Relaxed point defects in TaNaAgAuO4 (P2/c)

Each is one defect in a periodic cell, named by the atoms that it adds and removes. Nearby atoms may have rearranged, and its site needn't be the most stable one. Unless it was free, the lattice is the bulk crystal's, which may come from another functional.

Ta in place of one O atom (Ag8Au8Na8O31Ta9, charge +6, atomic moments summing to 0.9 μB), loosely relaxed in r2SCAN:
64
Lattice="5.1543 -6.6667 5.2165 5.1543 6.6667 5.2165 -2.8366 0 10.4566" pbc="T T T"
O 0.261 0.772 3.197
Au 2.382 -2.276 3.812
Ag 2.287 0.914 3.887
O 4.166 4.438 4.37
O 4.353 0.607 4.593
O -0.414 -0.445 5.815
Na 4.721 -2.626 6.24
Ag 1.543 -0.895 6.361
O 6.165 2.055 6.426
Ta 4.898 -5.736 6.455
Ta 4.95 0.653 6.535
Au 1.597 1.985 6.518
Na 5.185 4.118 6.604
O 3.508 -4.453 6.721
O 3.535 1.842 6.959
O 3.53 -0.877 7.064
O -1.245 0.632 8.342
O 5.348 0.082 8.479
Au 0.792 -2.313 8.873
O 5.563 4.505 8.883
Na 3.922 -4.232 9.002
Ta 3.596 -0.702 8.972
Ag 0.661 0.83 9.134
Na 4.239 2.628 9.053
Ta 4.255 5.856 9.087
Ag 7.359 0.373 9.248
O 2.793 -2.37 9.314
O 2.949 4.487 9.512
O 9.417 0.626 9.769
O 2.713 0.77 9.777
Au 7.429 -2.267 10.641
O 4.376 -0.987 10.888
O -1.884 -0.582 10.982
O 4.713 -4.219 11.339
O 4.748 2.165 11.266
Na 1.849 -2.422 11.451
Au 6.716 2.355 11.552
Ta 3.214 -5.957 11.739
Au 0.136 2.491 11.692
Na 3.629 4.185 11.725
Ag 0.007 -0.389 11.828
Ta 3.282 1.105 11.754
Ta 5.051 -2.435 11.851
O 2.12 -4.445 12.098
O 2.115 2.482 12.104
Ag 6.785 -0.21 12.204
O 8.954 -0.659 12.409
O 2.078 -0.423 12.383
O 4.243 -2.144 13.576
O 3.963 0.728 13.568
O 3.975 4.45 13.997
Na 2.766 -4.153 14.284
Au 6.185 -2.162 14.323
Ta 2.68 -0.754 14.258
O 1.55 -2.241 14.407
Ta 2.593 5.72 14.375
Ag 5.931 1.142 14.478
Na 2.655 2.603 14.457
O 8.007 0.624 15.009
O 3.287 -0.813 16.145
O 3.348 -4.363 16.56
Ag 5.266 -1.072 16.902
Au 5.29 2.04 17.143
O 7.258 -0.733 17.587

Ta in place of one O atom (Ag8Au8Na8O31Ta9, charge -2, atomic moments summing to 0.7 μB), loosely relaxed in r2SCAN:
64
Lattice="5.1543 -6.6667 5.2165 5.1543 6.6667 5.2165 -2.8366 0 10.4566" pbc="T T T"
O 0.661 -0.741 0.747
Ta 1.272 -1.194 2.614
Ag 1.581 1.329 3.805
Au 2.384 -3.172 4.036
O 4.076 4.451 4.19
O 4.372 0.61 4.585
Ag 1.848 -0.866 5.469
O -0.659 -0.682 5.979
O 6.106 -4.497 6.179
Na 3.661 4.265 6.387
Ta 4.639 -5.669 6.499
Ta 4.826 0.892 6.472
Na 4.938 -2.485 6.561
Au 1.48 2.125 6.597
O 3.44 2.135 6.858
O 3.55 -4.22 7.039
O 3.513 -0.656 7.156
O 4.972 4.37 8.096
O 5.306 0.612 8.413
O -1.271 0.574 8.59
O 5.287 -2.202 8.835
Au 0.739 -2.36 9.031
Ta 3.954 -0.806 9.046
Au 7.251 -2.275 9.08
Ag 7.325 0.727 9.112
Na 4.24 2.546 9.122
Ta 4.128 5.895 9.245
Na 3.971 -3.993 9.273
Ag 0.75 0.654 9.358
O 2.688 -2.187 9.482
O 2.955 4.4 9.577
O 2.848 0.7 9.825
O 9.375 0.663 9.831
O 4.641 -0.57 10.978
O 4.736 2.31 11.416
O 4.673 -4.448 11.584
Ag 0.622 -1.604 11.626
Ta 3.386 -5.828 11.847
Na 3.628 -2.489 11.828
Ta 3.47 0.924 11.795
Au 0.092 2.186 11.778
Au 6.706 2.507 11.828
Na 3.317 4.105 11.784
Ag 6.513 -0.449 11.924
O 2.066 2.187 12.09
O 2.097 -4.441 12.156
O 2.388 -0.641 12.488
O 8.513 -0.285 12.605
O 4.051 0.809 13.67
O 4.24 -2.102 14.028
O 3.89 4.399 14.026
Na 2.974 -4.055 14.387
Au 6.164 -2.142 14.41
Ta 2.795 -0.846 14.418
Ag 6.035 1.194 14.437
Na 2.602 2.542 14.384
Ta 2.625 5.746 14.434
O 1.755 -2.271 14.809
O 8.096 0.771 15.098
O 3.313 -0.615 16.37
O 3.269 2.227 16.611
Ag 5.296 -0.732 16.987
Au 5.246 2.29 17.064
O 7.244 -0.646 17.755

Ta in place of one Na atom (Ag8Au8Na7O32Ta9, charge +4), loosely relaxed in r2SCAN:
64
Lattice="5.1543 -6.6667 5.2165 5.1543 6.6667 5.2165 -2.8366 0 10.4566" pbc="T T T"
O 0.158 0.747 3.211
Au 2.23 -2.27 4.018
Ag 2.204 0.821 3.972
O 4.106 4.535 4.333
O 4.209 -2.309 4.614
O 4.299 0.544 4.639
O -0.573 -0.684 5.845
O 6.015 -4.056 6.249
Ta 4.778 -5.826 6.544
Ta 4.801 0.859 6.543
Na 4.795 4.099 6.544
Ta 4.809 -2.511 6.556
Ag 1.435 -0.942 6.62
Au 1.496 2.202 6.561
O 3.566 -4.039 6.825
O 3.465 2.104 6.889
O 3.605 -0.947 7.136
O 5.272 0.543 8.45
O 5.34 -2.311 8.485
O -1.275 0.658 8.493
O 5.449 4.552 8.774
Au 7.325 -2.277 9.087
Ag 7.355 0.816 9.099
Ag 0.768 0.876 9.148
Na 4.01 -4.134 9.23
Au 0.746 -2.283 9.214
Ta 3.998 -0.846 9.241
Na 4.153 2.582 9.152
Ta 4.074 5.828 9.167
O 2.782 4.463 9.37
O 2.734 -2.209 9.502
O 2.841 0.63 9.825
O 9.386 0.747 9.873
O 4.612 -0.74 11.06
O -1.94 -0.45 11.125
O 4.698 -4.47 11.438
O 4.723 2.152 11.455
Au 6.69 2.414 11.749
Ta 3.385 -5.803 11.774
Na 3.38 -2.623 11.762
Ag 0.072 -0.773 11.756
Ag 6.644 -0.8 11.754
Ta 3.385 0.881 11.778
Au 0.056 2.408 11.78
Na 3.353 4.104 11.765
O 2.049 -4.479 12.072
O 2.023 2.138 12.073
O 2.105 -0.745 12.438
O 8.657 -0.465 12.398
O 3.872 0.607 13.713
O 3.965 -2.201 14.042
O 3.92 4.475 14.175
Na 2.677 -4.138 14.297
Au 5.956 -2.285 14.316
Ta 2.656 -0.871 14.264
Ag 5.951 0.829 14.383
Na 2.584 2.576 14.389
Ta 2.612 5.83 14.358
O 7.998 0.655 15.057
O 3.123 -0.952 16.4
O 3.279 2.119 16.639
Ag 5.281 -0.937 16.931
Au 5.247 2.202 16.973
O 7.29 -0.676 17.683

Ta in place of one Na atom (Ag8Au8Na7O32Ta9, charge +3, atomic moments summing to 0.8 μB), loosely relaxed in r2SCAN:
64
Lattice="5.1543 -6.6667 5.2165 5.1543 6.6667 5.2165 -2.8366 0 10.4566" pbc="T T T"
O 0.157 0.729 3.215
Au 2.209 -2.267 3.999
Ag 2.215 0.813 3.96
O 4.151 4.519 4.353
O 4.198 -2.298 4.599
O 4.316 0.561 4.639
O -0.578 -0.681 5.839
O 6.004 -4.08 6.26
Ta 4.783 -5.813 6.545
Ta 4.784 -2.508 6.546
Ta 4.808 0.877 6.543
Au 1.494 2.216 6.549
Na 4.798 4.108 6.542
Ag 1.442 -0.918 6.58
O 3.562 -4.076 6.823
O 3.464 2.119 6.883
O 3.586 -0.919 7.127
O 5.356 -2.296 8.481
O 5.258 0.559 8.45
O -1.26 0.666 8.488
O 5.399 4.526 8.751
Au 7.344 -2.268 9.099
Ag 7.356 0.817 9.097
Na 4.026 -4.142 9.217
Au 0.761 -2.285 9.21
Ta 4.013 -0.867 9.223
Ag 0.774 0.864 9.157
Na 4.112 2.574 9.151
Ta 4.063 5.823 9.16
O 2.769 4.459 9.391
O 2.749 -2.228 9.496
O 2.834 0.608 9.826
O 9.396 0.735 9.869
O 4.611 -0.745 11.054
O -1.933 -0.45 11.121
O 4.692 -4.462 11.426
O 4.699 2.154 11.435
Ag 6.648 -0.797 11.732
Au 6.682 2.408 11.715
Ta 3.386 -5.801 11.773
Na 3.377 -2.618 11.765
Ag 0.069 -0.792 11.788
Ta 3.384 0.863 11.775
Au 0.047 2.405 11.811
Na 3.352 4.1 11.766
O 2.055 -4.473 12.081
O 2.028 2.128 12.075
O 8.652 -0.461 12.403
O 2.111 -0.755 12.454
O 3.88 0.599 13.71
O 3.959 -2.217 14.055
O 3.939 4.474 14.162
Na 2.674 -4.14 14.309
Au 5.946 -2.282 14.343
Ta 2.659 -0.88 14.288
Ag 5.948 0.832 14.382
Na 2.604 2.575 14.383
Ta 2.627 5.827 14.368
O 7.987 0.661 15.059
O 3.129 -0.925 16.415
O 3.281 2.146 16.638
Ag 5.269 -0.904 16.978
Au 5.251 2.218 16.979
O 7.301 -0.671 17.69

Ta in place of one Ag atom (Ag7Au8Na8O32Ta9, charge +4), loosely relaxed in r2SCAN:
64
Lattice="5.1543 -6.6667 5.2165 5.1543 6.6667 5.2165 -2.8366 0 10.4566" pbc="T T T"
O 0.17 0.631 3.238
Au 2.189 -2.278 3.943
Ag 2.227 0.729 3.935
O 4.168 -2.196 4.227
O 4.324 0.601 4.66
O -0.553 -0.624 5.86
O 6.123 -4.461 6.196
Ta 4.792 -5.769 6.546
Na 4.7 -2.566 6.479
Ag 1.505 -0.855 6.529
Au 1.516 2.359 6.533
Na 4.864 4.125 6.543
Ta 4.68 0.939 6.583
O 3.475 -4.458 6.848
O 3.478 2.333 6.884
O 3.567 -0.616 7.193
O -1.296 0.599 8.401
O 5.339 0.679 8.451
O 5.465 -2.161 8.673
Au 7.436 -2.149 8.801
O 5.37 4.461 8.85
Na 4.133 -4.081 9.092
Au 0.827 -2.283 9.126
Ta 4.097 -0.873 9.146
Ag 0.802 0.73 9.122
Ta 4.051 5.792 9.116
Ag 7.353 0.841 9.177
Na 4.05 2.588 9.183
O 2.802 -2.221 9.429
O 2.704 4.495 9.614
O 2.858 0.635 9.825
O 9.393 0.627 9.827
O 4.651 -0.673 11.048
O -1.96 -0.678 11.067
O 4.71 -4.333 11.389
O 4.714 2.223 11.412
Ta 3.516 -5.731 11.695
Na 3.325 -2.543 11.731
Ag 6.664 -0.778 11.744
Ta 3.417 0.898 11.734
Au 6.672 2.282 11.736
Ag 0.091 -0.76 11.755
Au 0.101 2.296 11.757
Na 3.476 4.103 11.799
O 2.035 -4.56 12.065
O 2.071 2.198 12.07
O 2.143 -0.675 12.438
O 8.68 -0.674 12.433
O 3.946 0.621 13.666
O 4.003 4.473 14.064
O 3.977 -2.21 14.19
Ta 2.614 -0.857 14.295
Ag 5.991 0.854 14.297
Na 2.623 -4.128 14.363
Na 2.717 2.538 14.367
Ta 2.709 5.811 14.425
O 1.355 4.448 14.543
Au 5.888 -2.148 14.693
O 8.001 0.684 15.039
O 3.447 -0.658 16.386
O 3.31 2.12 16.654
Ta 5.243 -0.836 16.978
Au 5.25 1.962 16.967
O 7.047 -0.66 17.564

Ta in place of one Ag atom (Ag7Au8Na8O32Ta9, charge +3, atomic moments summing to 0.8 μB), loosely relaxed in r2SCAN:
64
Lattice="5.1543 -6.6667 5.2165 5.1543 6.6667 5.2165 -2.8366 0 10.4566" pbc="T T T"
O 0.177 0.635 3.235
Au 2.198 -2.274 3.936
Ag 2.234 0.755 3.926
O 4.174 -2.194 4.246
O 4.322 0.608 4.655
O -0.555 -0.628 5.867
Ta 4.793 -5.778 6.543
Na 4.724 -2.567 6.491
Ag 1.507 -0.852 6.532
Au 1.521 2.354 6.543
Na 4.857 4.125 6.548
Ta 4.719 0.935 6.576
O 3.478 -4.458 6.846
O 3.488 2.316 6.886
O 3.574 -0.616 7.187
O -1.296 0.603 8.414
O 5.345 0.669 8.453
O 5.443 -2.188 8.705
Au 7.418 -2.216 8.889
O 5.376 4.465 8.852
Na 4.121 -4.089 9.1
Au 0.819 -2.272 9.12
Ta 4.101 -0.878 9.139
Ag 0.797 0.749 9.127
Ta 4.05 5.797 9.12
Ag 7.363 0.833 9.153
Na 4.061 2.58 9.178
O 2.795 -2.22 9.429
O 2.716 4.488 9.594
O 2.855 0.635 9.824
O 9.392 0.626 9.827
O 4.645 -0.676 11.047
O -1.966 -0.682 11.06
O 4.713 -4.344 11.397
O 4.707 2.225 11.41
Ta 3.494 -5.732 11.712
Na 3.329 -2.546 11.726
Ag 6.662 -0.773 11.745
Ta 3.416 0.889 11.734
Au 6.67 2.289 11.732
Ag 0.089 -0.779 11.751
Au 0.096 2.275 11.763
Na 3.451 4.101 11.784
O 2.048 -4.524 12.054
O 2.07 2.189 12.068
O 2.144 -0.685 12.442
O 8.681 -0.674 12.434
O 3.928 0.624 13.664
O 3.994 4.476 14.04
O 3.979 -2.218 14.173
Ta 2.63 -0.862 14.309
Ag 5.989 0.883 14.309
Na 2.617 -4.127 14.361
Na 2.721 2.537 14.365
Ta 2.679 5.796 14.409
Au 5.905 -2.17 14.616
O 1.359 4.421 14.578
O 8.023 0.682 15.042
O 3.43 -0.648 16.384
O 3.28 -4.465 16.644
O 3.305 2.155 16.649
Ta 5.241 -0.807 16.967
Au 5.256 2.058 16.953
O 7.047 -0.648 17.589

Ta in place of one Au atom (Ag8Au7Na8O32Ta9, charge +4), loosely relaxed in r2SCAN:
64
Lattice="5.1543 -6.6667 5.2165 5.1543 6.6667 5.2165 -2.8366 0 10.4566" pbc="T T T"
O 0.205 0.612 3.223
Au 2.174 -2.314 3.921
Ag 2.2 0.681 4.05
O 4.15 -2.211 4.218
O 4.282 0.621 4.647
O -0.529 -0.637 5.815
O 6.125 2.241 6.223
Na 4.56 -2.529 6.464
Ag 1.504 -0.861 6.544
Au 1.522 2.284 6.522
Na 4.804 4.098 6.522
Ta 4.797 -5.925 6.569
Ta 4.821 0.911 6.572
O 3.547 -4.509 6.784
O 3.484 2.218 6.86
O 3.55 -0.631 7.237
O -1.255 0.629 8.42
O 5.364 0.631 8.485
O 5.445 -2.254 8.729
O 5.355 4.431 8.838
Au 7.42 -2.351 8.917
Ag 0.823 0.695 9.028
Na 4.098 -4.14 9.108
Ta 4.114 -0.907 9.089
Au 0.845 -2.312 9.151
Ag 7.407 0.941 9.159
Na 4.073 2.528 9.161
Ta 4.048 5.76 9.173
O 2.82 -2.237 9.455
O 2.722 4.409 9.524
O 2.821 0.613 9.842
O 9.464 0.647 9.837
O -1.938 -0.659 11.054
O 4.638 -0.658 11.096
O 4.714 -4.442 11.403
O 4.639 2.164 11.47
Ta 3.393 -5.759 11.709
Na 3.38 -2.575 11.749
Ag 6.684 -0.73 11.721
Ta 3.416 0.729 11.708
Au 6.669 2.293 11.741
Ag 0.086 -1.107 11.771
Ta 0.092 3.241 11.754
Na 3.616 4.138 11.806
O 2.065 -4.441 12.028
O 1.588 2.252 12.002
O 2.127 -0.658 12.449
O 8.712 -0.651 12.39
O 3.877 0.643 13.656
O 4.024 4.467 14.064
O 3.967 -2.267 14.184
Na 2.539 -4.127 14.284
Ag 5.942 0.919 14.316
Ta 2.698 5.801 14.325
Ta 2.622 -0.867 14.395
Na 2.792 2.545 14.431
Au 5.9 -2.355 14.575
O 1.361 4.403 14.563
O 7.978 0.634 15.01
O 3.239 -0.662 16.326
O 3.749 -4.427 16.751
Ag 5.248 -0.553 16.973
Au 5.254 2.317 16.964
O 7.259 -0.664 17.614

Ta in place of one Au atom (Ag8Au7Na8O32Ta9, charge +3, atomic moments summing to 0.7 μB), loosely relaxed in r2SCAN:
64
Lattice="5.1543 -6.6667 5.2165 5.1543 6.6667 5.2165 -2.8366 0 10.4566" pbc="T T T"
O 0.208 0.628 3.234
Au 2.183 -2.317 3.934
Ag 2.199 0.718 4.05
O 4.159 -2.223 4.237
O 4.271 0.625 4.647
O -0.521 -0.632 5.819
O 6.123 2.237 6.211
Na 4.586 -2.525 6.488
Au 1.52 2.293 6.526
Na 4.797 4.104 6.518
Ta 4.822 -5.905 6.563
Ag 1.501 -0.829 6.551
Ta 4.822 0.905 6.572
O 3.547 -4.505 6.795
O 3.486 2.219 6.86
O 3.541 -0.629 7.232
O -1.251 0.636 8.424
O 5.351 0.641 8.482
O 5.413 -2.225 8.767
O 5.368 4.436 8.839
Au 7.401 -2.314 8.971
Na 4.101 -4.128 9.119
Au 0.829 -2.303 9.147
Ta 4.091 -0.897 9.1
Ag 0.811 0.763 9.057
Ag 7.411 0.92 9.156
Na 4.073 2.536 9.158
Ta 4.064 5.777 9.163
O 2.798 -2.236 9.462
O 2.744 4.429 9.508
O 2.816 0.631 9.845
O 9.482 0.667 9.84
O -1.932 -0.669 11.067
O 4.619 -0.651 11.097
O 4.709 -4.44 11.408
O 4.648 2.166 11.464
Ta 0.123 3.087 11.603
Ta 3.391 -5.765 11.72
Ag 6.694 -0.802 11.69
Ta 3.403 0.749 11.718
Au 6.676 2.273 11.74
Na 3.384 -2.569 11.755
Ag 0.087 -1.124 11.776
Na 3.613 4.143 11.796
O 2.064 -4.444 12.04
O 1.658 2.169 11.991
O 2.123 -0.67 12.447
O 8.73 -0.642 12.395
O 3.857 0.663 13.663
O 3.973 -2.229 14.134
O 4.013 4.455 14.054
Na 2.576 -4.12 14.295
Ag 5.938 0.918 14.318
Ta 2.688 5.792 14.338
Ta 2.617 -0.866 14.39
Na 2.733 2.553 14.421
Au 5.924 -2.302 14.499
O 1.362 4.445 14.625
O 7.986 0.64 15.017
O 3.227 -0.664 16.318
O 3.689 -4.506 16.75
Ag 5.245 -0.642 16.984
Au 5.252 2.297 16.964
O 7.273 -0.668 17.619

Au in place of one O atom (Ag8Au9Na8O31Ta8, charge +1), loosely relaxed in r2SCAN:
64
Lattice="5.1543 -6.6667 5.2165 5.1543 6.6667 5.2165 -2.8366 0 10.4566" pbc="T T T"
Au 1.152 0.27 3.432
Au 2.114 -2.426 3.955
Ag 2.86 2.157 4.012
O 4.094 -2.266 4.245
O 4.145 4.476 4.234
O 4.326 0.636 4.604
O -0.602 -0.758 5.828
Ta 4.843 -5.802 6.386
Na 4.773 -2.574 6.521
Ag 1.48 -0.836 6.456
Ta 4.848 0.842 6.543
Na 4.857 4.101 6.527
Au 1.531 2.246 6.55
O 3.507 2.193 6.837
O 3.532 -4.521 6.883
O 3.506 -0.64 7.194
O -1.25 0.627 8.415
O 5.308 0.634 8.458
O 5.372 -2.153 8.78
O 5.272 4.268 8.882
Na 4.15 -4.115 9.137
Au 0.794 -2.321 9.105
Au 7.32 -1.98 9.119
Ta 3.988 -0.88 9.114
Ag 0.786 0.81 9.116
Ag 7.336 1.013 9.131
Na 4.006 2.431 9.143
Ta 3.906 5.59 9.169
O 2.757 -2.292 9.452
O 2.659 4.248 9.526
O 2.805 0.615 9.849
O 9.412 0.663 9.766
O -1.948 -0.684 10.963
O 4.593 -0.687 11.04
O 4.721 -4.483 11.399
O 4.722 2.159 11.467
Ta 3.419 -5.823 11.713
Na 3.383 -2.578 11.731
Ag 0.078 -0.847 11.717
Au 0.115 2.258 11.652
Ag 6.662 -0.847 11.808
Ta 3.407 0.813 11.782
Au 6.694 2.204 11.806
Na 3.372 4.019 11.772
O 2.086 -4.495 11.985
O 2.071 2.159 12.078
O 2.1 -0.691 12.438
O 8.821 -0.624 12.487
O 3.927 0.553 13.681
O 3.899 -2.261 14.028
O 3.976 4.435 13.974
Na 2.621 -4.124 14.272
Ag 5.98 0.75 14.334
Ta 2.661 5.758 14.274
Au 5.846 -2.357 14.356
Ta 2.562 -0.922 14.358
Na 2.948 2.493 14.409
O 8.057 0.59 14.97
O 3.172 -0.709 16.295
O 3.284 -4.442 16.534
O 3.298 2.213 16.66
Ag 5.227 -0.827 16.919
Au 5.272 2.252 16.933
O 7.266 -0.667 17.597

Au in place of one O atom (Ag8Au9Na8O31Ta8, charge +3), loosely relaxed in r2SCAN:
64
Lattice="5.1543 -6.6667 5.2165 5.1543 6.6667 5.2165 -2.8366 0 10.4566" pbc="T T T"
O 0.112 0.648 3.206
Au 2.149 -2.227 3.91
Ag 2.18 0.836 3.913
O 4.112 -2.17 4.221
O 4.274 0.704 4.633
O -0.583 -0.628 5.846
O 5.961 -4.42 6.063
Na 4.615 -2.552 6.435
Ta 4.686 -5.8 6.533
Ag 1.448 -0.871 6.48
Ta 4.786 0.839 6.518
O 6.097 2.188 6.451
Au 1.476 2.201 6.56
Na 4.704 4.104 6.604
O 3.405 -4.428 6.851
O 3.437 2.13 6.944
O 3.479 -0.671 7.221
O 5.353 0.352 8.485
O -1.284 0.753 8.508
O 5.344 4.486 8.824
Ag 0.722 0.933 9.008
Na 4.024 -4.238 9.146
Au 1.039 -2.209 9.139
Ta 3.761 -0.6 9.162
Ag 7.349 0.407 9.154
Na 4.131 2.625 9.189
Ta 4.012 5.798 9.154
O 3.055 -2.321 9.481
O 2.715 4.446 9.482
O 9.333 0.537 9.842
O 2.688 0.804 9.785
Au 6.706 -2.365 9.977
O 4.521 -0.505 11.012
O -1.955 -0.604 11.14
O 4.679 -4.465 11.411
Au -0.073 2.149 11.414
O 4.607 2.302 11.498
Ta 3.329 -5.784 11.771
Na 3.428 -2.543 11.769
Ag 0.061 -0.862 11.831
Au 6.586 2.363 11.785
Na 3.325 4.177 11.767
Ta 3.323 0.957 11.863
O 1.902 2.237 11.892
Ag 6.476 -0.518 11.969
O 2.054 -4.407 12.075
O 2.112 -0.594 12.437
O 8.575 -0.621 12.448
Au 0.452 3.432 13.512
O 3.862 0.736 13.714
O 3.945 -2.171 14.033
O 4.228 4.628 14.063
Na 2.48 -4.094 14.325
Au 5.906 -2.259 14.375
Ta 2.607 -0.875 14.371
Ta 2.781 5.83 14.435
Ag 5.901 0.862 14.455
Na 3.262 2.67 14.693
O 1.64 4.347 14.844
O 7.928 0.65 15.087
O 3.166 -0.682 16.294
Ag 5.247 -0.824 16.96
Au 5.236 2.266 17.13
O 7.287 -0.635 17.742

Au in place of one O atom (Ag8Au9Na8O31Ta8, charge -1), loosely relaxed in r2SCAN:
64
Lattice="5.1543 -6.6667 5.2165 5.1543 6.6667 5.2165 -2.8366 0 10.4566" pbc="T T T"
O 0.001 0.669 3.158
Au 2.934 2.928 3.802
Au 2.161 -2.297 3.915
Ag 2.076 0.457 3.986
O 4.133 -2.18 4.247
O 4.357 0.704 4.64
O -0.581 -0.632 5.781
O 6.16 2.282 6.255
Au 1.537 2.267 6.425
Ta 4.763 -5.759 6.48
Na 4.681 -2.536 6.472
Ag 1.464 -0.821 6.527
Ta 4.866 0.922 6.528
Na 4.819 4.153 6.541
O 3.424 -4.418 6.797
O 3.501 2.212 6.871
O 3.566 -0.635 7.209
O -1.248 0.776 8.422
O 5.271 0.773 8.493
O 5.348 4.493 8.792
Na 3.956 -4.169 9.103
Au 0.921 -2.12 9.093
Au 6.067 -2.126 9.117
Ta 3.9 -0.666 9.138
Ag 7.312 0.661 9.139
Ag 0.784 1.193 9.07
Ta 3.967 5.809 9.063
Na 4.081 2.624 9.161
O 2.888 -2.242 9.486
O 2.707 4.43 9.455
O 9.345 0.619 9.773
O 2.804 0.81 9.847
O -1.929 -0.541 11.08
O 4.478 -0.544 11.115
O 4.7 -4.458 11.334
O 4.642 2.325 11.492
Au 0.013 2.315 11.589
Ta 3.39 -5.784 11.75
Na 3.444 -2.516 11.74
Ag 6.562 -0.859 11.697
Au 6.613 2.322 11.749
Na 3.312 4.183 11.728
Ag 0.081 -0.688 11.774
Ta 3.351 0.956 11.831
O 2.099 -4.391 12.015
O 2.013 2.279 11.987
O 8.605 -0.686 12.358
O 2.084 -0.569 12.494
O 3.903 0.691 13.724
O 3.93 -2.197 14.028
O 4.138 4.631 13.951
Na 2.55 -4.088 14.288
Ag 5.935 0.757 14.346
Ta 2.68 5.839 14.347
Au 5.891 -2.3 14.36
Ta 2.635 -0.844 14.413
Na 3.106 2.677 14.485
O 1.638 4.42 14.825
O 7.93 0.633 15.026
O 3.215 -0.659 16.327
O 3.157 -4.394 16.485
Au 5.291 2.313 16.988
Ag 5.075 -1.494 17.444
O 7.265 -0.613 17.67

Au in place of one O atom (Ag8Au9Na8O31Ta8, charge -3), loosely relaxed in r2SCAN:
64
Lattice="5.1543 -6.6667 5.2165 5.1543 6.6667 5.2165 -2.8366 0 10.4566" pbc="T T T"
O 0.154 0.623 3.22
Ag 2.196 1.758 3.862
Au 2.168 -2.287 3.987
O 4.138 -2.262 4.301
O 4.125 0.669 4.645
O -0.496 -0.613 5.848
O 6.053 2.205 6.223
Ta 4.818 -5.861 6.519
Na 4.885 -2.613 6.528
Ta 4.737 0.843 6.539
Ag 1.56 -0.834 6.612
Na 4.737 4.077 6.576
Au 1.469 2.213 6.653
O 3.527 -4.461 6.86
O 3.434 2.19 6.974
O 3.662 -0.756 7.313
Au 7.582 -2.401 7.747
O -1.253 0.686 8.516
O 5.268 0.733 8.491
O 5.36 4.413 8.867
Na 3.971 -4.211 9.149
Au 0.944 -2.253 9.138
Ag 0.841 0.853 9.106
Ta 4.084 5.817 9.148
Ag 7.336 -0.026 9.237
Na 4.041 2.586 9.185
Ta 4.164 -0.715 9.297
O 2.942 -2.212 9.486
O 2.74 4.479 9.484
O 9.412 0.526 9.835
Au 6.141 -2.5 9.894
O 2.927 0.688 9.877
O -1.919 -0.721 11.156
O 4.394 -0.635 11.32
Au 0.108 2.173 11.504
O 4.725 2.264 11.474
O 4.654 -4.498 11.57
Au 6.708 2.247 11.745
Ta 3.351 -5.844 11.847
Na 3.347 -2.57 11.793
Ag 0.07 -0.778 11.8
Na 3.436 4.137 11.765
Ta 3.392 0.942 11.884
Ag 6.589 -0.778 11.962
O 2.078 2.298 11.991
O 2.019 -4.462 12.08
O 8.72 -0.704 12.449
O 2.018 -0.536 12.527
O 3.84 0.732 13.792
O 3.897 -2.154 14.035
O 4.113 4.411 14.071
Na 2.545 -4.153 14.335
Ag 5.967 1.019 14.296
Au 5.895 -2.249 14.369
Ta 2.542 -0.85 14.423
Na 2.617 2.553 14.425
Ta 2.694 5.689 14.431
O 1.501 4.386 14.843
O 7.973 0.635 15.079
O 3.091 -0.62 16.276
O 3.242 -4.57 16.425
Ag 5.421 -0.483 16.57
Au 5.193 2.287 16.986
O 7.431 -0.736 17.718

Au in place of one O atom (Ag8Au9Na8O31Ta8, charge +2, atomic moments summing to 0.8 μB), loosely relaxed in r2SCAN:
64
Lattice="5.1543 -6.6667 5.2165 5.1543 6.6667 5.2165 -2.8366 0 10.4566" pbc="T T T"
O 0.13 0.65 3.221
Au 3.022 3.502 3.182
Au 2.17 -2.255 3.928
Ag 2.187 0.804 3.928
O 4.134 -2.192 4.251
O 4.262 0.683 4.636
O -0.565 -0.637 5.849
O 6.107 2.218 6.369
Ta 4.735 -5.807 6.532
Na 4.693 -2.56 6.48
Ag 1.482 -0.878 6.496
Ta 4.793 0.874 6.525
Au 1.484 2.245 6.518
Na 4.714 4.116 6.58
O 3.434 -4.443 6.836
O 3.444 2.163 6.906
O 3.538 -0.675 7.242
O 5.329 0.538 8.498
O -1.268 0.733 8.486
O 5.364 4.469 8.828
Ag 0.755 0.944 9.02
Na 3.968 -4.242 9.127
Au 1.006 -2.211 9.13
Ta 3.857 -0.64 9.176
Ag 7.351 0.537 9.162
Na 4.131 2.599 9.186
Ta 4.032 5.786 9.155
O 3.008 -2.31 9.48
O 2.734 4.431 9.48
Au 6.217 -2.223 9.785
O 9.358 0.551 9.84
O 2.736 0.743 9.811
O -1.938 -0.614 11.127
O 4.524 -0.541 11.074
O 4.671 -4.457 11.395
Au -0.016 2.169 11.46
O 4.631 2.282 11.502
Ta 3.354 -5.792 11.774
Na 3.397 -2.549 11.773
Ag 0.074 -0.853 11.819
Au 6.613 2.331 11.774
Na 3.32 4.159 11.771
Ta 3.333 0.945 11.867
O 1.947 2.235 11.924
Ag 6.524 -0.587 11.997
O 2.056 -4.428 12.074
O 8.633 -0.635 12.45
O 2.109 -0.604 12.463
O 3.869 0.719 13.73
O 3.954 -2.18 14.049
O 4.201 4.609 14.045
Na 2.515 -4.109 14.329
Au 5.919 -2.275 14.384
Ta 2.616 -0.879 14.39
Ta 2.754 5.812 14.419
Ag 5.904 0.847 14.462
Na 3.173 2.663 14.613
O 1.634 4.341 14.815
O 7.935 0.624 15.082
O 3.177 -0.662 16.309
O 3.172 -4.435 16.522
Ag 5.239 -0.826 16.997
Au 5.241 2.275 17.085
O 7.285 -0.644 17.725
